Relaxed structures: P-3m1 CaI2(0001) on I4/mmm La2O2Te(101)

8 cells of CaI2(0001) on 5 of La2O2Te(101), with [11-20] along [1-3-1]; the film is strained by +3.1% and −1.4% in the plane and −1.2% along its normal. The learned potential PET-MAD placed the film on the substrate, for up to three pairs of terminations. DFT then relaxed up to 6 Å on each side of the interface, with the rest of the substrate held and the rest of the film rigid, and the same atoms of each slab alone.

The interface (24 Ca, 48 I, 50 La, 50 O and 25 Te atoms), relaxed in r2SCAN+rVV10:
197
Lattice="-6.1695 -6.8511 0 14.3955 -6.8511 0 0 0 51.84" pbc="T T F"
La 8.226 -13.298 6.696
La -2.057 -6.447 6.696
La 2.056 -6.447 6.696
La 6.169 -6.447 6.696
La 10.282 -6.447 6.696
O 6.169 -12.298 6.833
O -4.113 -5.447 6.833
O 0 -5.447 6.833
O 4.113 -5.447 6.833
O 8.226 -5.447 6.833
Te 0.001 -8.894 7.755
Te 4.114 -8.894 7.755
Te 8.227 -8.894 7.755
Te 12.34 -8.894 7.755
Te 2.057 -2.043 7.755
O 8.226 -12.569 8.796
O -2.056 -5.718 8.796
O 2.057 -5.718 8.796
O 6.17 -5.718 8.796
O 10.283 -5.718 8.796
La 6.17 -11.399 9.047
La 10.283 -11.399 9.047
La 0 -4.548 9.047
La 4.113 -4.548 9.047
La 8.226 -4.548 9.047
La -2.057 -7.463 10.431
La 2.056 -7.463 10.431
La 6.169 -7.463 10.431
La 10.282 -7.463 10.431
La 0 -0.612 10.431
O -4.113 -6.273 10.732
O 0 -6.273 10.732
O 4.113 -6.273 10.732
O 8.226 -6.273 10.732
O 12.339 -6.273 10.732
Te 4.113 -9.998 11.705
Te 8.226 -9.998 11.705
Te -2.057 -3.147 11.705
Te 2.057 -3.147 11.705
Te 6.17 -3.147 11.705
O -2.057 -6.881 12.685
O 2.056 -6.881 12.685
O 6.17 -6.881 12.685
O 10.282 -6.881 12.685
O 0 -0.03 12.685
La 6.17 -12.592 13.044
La -4.113 -5.741 13.044
La 0 -5.741 13.044
La 4.113 -5.741 13.044
La 8.226 -5.741 13.044
La -2.057 -8.639 14.288
La 2.057 -8.639 14.288
La 6.17 -8.639 14.288
La 10.283 -8.639 14.288
La 0 -1.788 14.288
O -4.113 -7.499 14.647
O 0 -7.499 14.647
O 4.113 -7.499 14.647
O 8.226 -7.499 14.647
O 12.339 -7.499 14.647
Te 4.113 -11.233 15.628
Te 8.226 -11.233 15.628
Te -2.057 -4.382 15.628
Te 2.056 -4.382 15.628
Te 6.17 -4.382 15.628
O -2.057 -8.116 16.609
O 2.057 -8.116 16.609
O 6.17 -8.116 16.609
O 10.283 -8.116 16.609
O 0 -1.265 16.609
La -4.113 -6.976 16.968
La 0 -6.976 16.968
La 4.113 -6.976 16.968
La 8.226 -6.976 16.968
La 12.339 -6.976 16.968
La 2.056 -9.874 18.212
La 6.17 -9.874 18.212
La 10.283 -9.874 18.212
La 0 -3.023 18.212
La 4.113 -3.023 18.212
O 0 -8.733 18.57
O 4.113 -8.733 18.57
O 8.226 -8.733 18.57
O 12.339 -8.733 18.57
O 2.057 -1.882 18.57
Te 8.226 -12.468 19.551
Te -2.057 -5.617 19.551
Te 2.056 -5.617 19.551
Te 6.17 -5.617 19.551
Te 10.283 -5.617 19.551
O 6.176 -9.351 20.532
O 10.289 -9.358 20.541
O 2.056 -9.347 20.53
O -0.001 -2.507 20.545
O 4.108 -2.5 20.538
La -0.002 -8.165 20.846
La 4.116 -8.164 20.84
La 8.231 -8.166 20.844
La 12.341 -8.168 20.854
La 2.053 -1.317 20.855
La 6.179 -11.077 22.241
La 4.109 -4.228 22.241
La 8.231 -4.232 22.225
La 10.288 -11.069 22.267
La -0.003 -4.219 22.268
O 4.118 -9.918 22.46
O 8.234 -9.908 22.489
O -2.053 -3.051 22.515
O 2.053 -3.059 22.503
O 6.168 -3.069 22.467
Te 8.231 -13.605 23.488
Te -2.058 -6.755 23.514
Te 2.051 -6.749 23.496
Te 6.169 -6.743 23.464
Te 10.288 -6.746 23.461
O 2.063 -10.181 24.441
O 6.17 -10.151 24.453
O 10.28 -10.141 24.491
O 0.002 -3.315 24.503
O 4.12 -3.34 24.471
La 0.014 -9.181 24.579
La 4.117 -9.152 24.561
La 8.225 -9.133 24.587
La -2.052 -2.3 24.625
La 2.07 -2.331 24.621
I 10.672 -6.943 27.796
I 6.31 -6.084 27.805
I 1.947 -5.198 27.768
I -2.434 -4.344 27.797
I 0.643 -0.892 27.803
I 7.59 -10.342 27.91
I -1.158 -8.573 27.895
I 3.218 -9.459 27.96
Ca 4.396 -4.348 29.549
Ca 0.054 -3.476 29.533
Ca 6.935 -12.912 29.598
Ca 10.1 -9.459 29.612
Ca -3.084 -6.844 29.611
Ca 8.747 -5.229 29.588
Ca 5.72 -8.559 29.674
Ca 1.319 -7.665 29.651
I 5.05 -11.162 31.339
I 12.564 -8.598 31.346
I 6.859 -3.432 31.313
I 2.502 -2.578 31.307
I 9.404 -12.001 31.351
I 8.195 -7.728 31.388
I 3.786 -6.826 31.384
I -0.617 -5.963 31.356
I 7.49 -10.217 34.736
I 3.12 -9.361 34.736
I -1.25 -8.504 34.736
I 10.575 -6.791 34.736
I 6.205 -5.935 34.736
I 1.834 -5.079 34.736
I -2.536 -4.222 34.736
I 0.549 -0.797 34.736
Ca 6.872 -12.767 36.496
Ca 9.957 -9.341 36.496
Ca 5.587 -8.485 36.496
Ca 1.217 -7.628 36.496
Ca -3.153 -6.772 36.496
Ca 8.672 -5.059 36.496
Ca 4.302 -4.203 36.496
Ca -0.068 -3.346 36.496
I 9.339 -11.892 38.257
I 4.969 -11.036 38.257
I 12.424 -8.466 38.257
I 8.054 -7.61 38.257
I 3.684 -6.754 38.257
I -0.686 -5.897 38.257
I 6.769 -3.328 38.257
I 2.399 -2.472 38.257
I 7.421 -10.153 41.702
I 3.051 -9.297 41.702
I -1.319 -8.441 41.702
I 10.506 -6.728 41.702
I 6.136 -5.871 41.702
I 1.766 -5.015 41.702
I -2.604 -4.159 41.702
I 0.48 -0.733 41.702
Ca 6.801 -12.704 43.465
Ca 9.886 -9.279 43.465
Ca 5.516 -8.422 43.465
Ca 1.146 -7.566 43.465
Ca -3.224 -6.71 43.465
Ca 8.601 -4.997 43.465
Ca 4.231 -4.141 43.465
Ca -0.139 -3.284 43.465
I 9.268 -11.827 45.218
I 4.898 -10.97 45.218
I 12.353 -8.401 45.218
I 7.983 -7.545 45.218
I 3.613 -6.688 45.218
I -0.757 -5.832 45.218
I 6.697 -3.263 45.218
I 2.327 -2.406 45.218

The strained slab of P-3m1 CaI2(0001) alone (24 Ca and 48 I atoms), relaxed in r2SCAN+rVV10:
72
Lattice="-6.1695 -6.8511 0 14.3955 -6.8511 0 0 0 30.72" pbc="T T F"
I 7.649 -10.364 6.678
I 3.282 -9.51 6.674
I -1.086 -8.655 6.673
I 10.735 -6.941 6.682
I 6.369 -6.088 6.681
I 1.997 -5.231 6.673
I -2.376 -4.372 6.675
I 0.71 -0.944 6.675
Ca 7.034 -12.914 8.431
Ca 10.117 -9.492 8.432
Ca 5.745 -8.635 8.435
Ca 1.379 -7.779 8.429
Ca -2.99 -6.923 8.427
Ca 8.833 -5.205 8.432
Ca 4.462 -4.352 8.426
Ca 0.093 -3.497 8.423
I 9.5 -12.041 10.184
I 5.127 -11.182 10.19
I 12.583 -8.613 10.181
I 8.21 -7.753 10.183
I 3.839 -6.895 10.186
I -0.529 -6.042 10.182
I 6.922 -3.471 10.184
I 2.555 -2.618 10.181
I 7.517 -10.23 13.565
I 3.147 -9.374 13.565
I -1.223 -8.518 13.565
I 10.602 -6.805 13.565
I 6.232 -5.948 13.565
I 1.862 -5.092 13.565
I -2.508 -4.236 13.565
I 0.576 -0.81 13.565
Ca 6.9 -12.78 15.325
Ca 9.984 -9.354 15.325
Ca 5.614 -8.498 15.325
Ca 1.244 -7.642 15.325
Ca -3.126 -6.785 15.325
Ca 8.699 -5.073 15.325
Ca 4.329 -4.216 15.325
Ca -0.041 -3.36 15.325
I 9.367 -11.905 17.086
I 4.997 -11.049 17.086
I 12.451 -8.48 17.086
I 8.081 -7.623 17.086
I 3.711 -6.767 17.086
I -0.659 -5.911 17.086
I 6.796 -3.341 17.086
I 2.426 -2.485 17.086
I 7.448 -10.167 20.532
I 3.078 -9.31 20.532
I -1.292 -8.454 20.532
I 10.533 -6.741 20.532
I 6.163 -5.885 20.532
I 1.793 -5.028 20.532
I -2.577 -4.172 20.532
I 0.508 -0.747 20.532
Ca 6.829 -12.718 22.294
Ca 9.914 -9.292 22.294
Ca 5.543 -8.436 22.294
Ca 1.173 -7.579 22.294
Ca -3.197 -6.723 22.294
Ca 8.628 -5.01 22.294
Ca 4.258 -4.154 22.294
Ca -0.112 -3.298 22.294
I 9.295 -11.84 24.047
I 4.925 -10.984 24.047
I 12.38 -8.414 24.047
I 8.01 -7.558 24.047
I 3.64 -6.702 24.047
I -0.73 -5.845 24.047
I 6.725 -3.276 24.047
I 2.355 -2.42 24.047
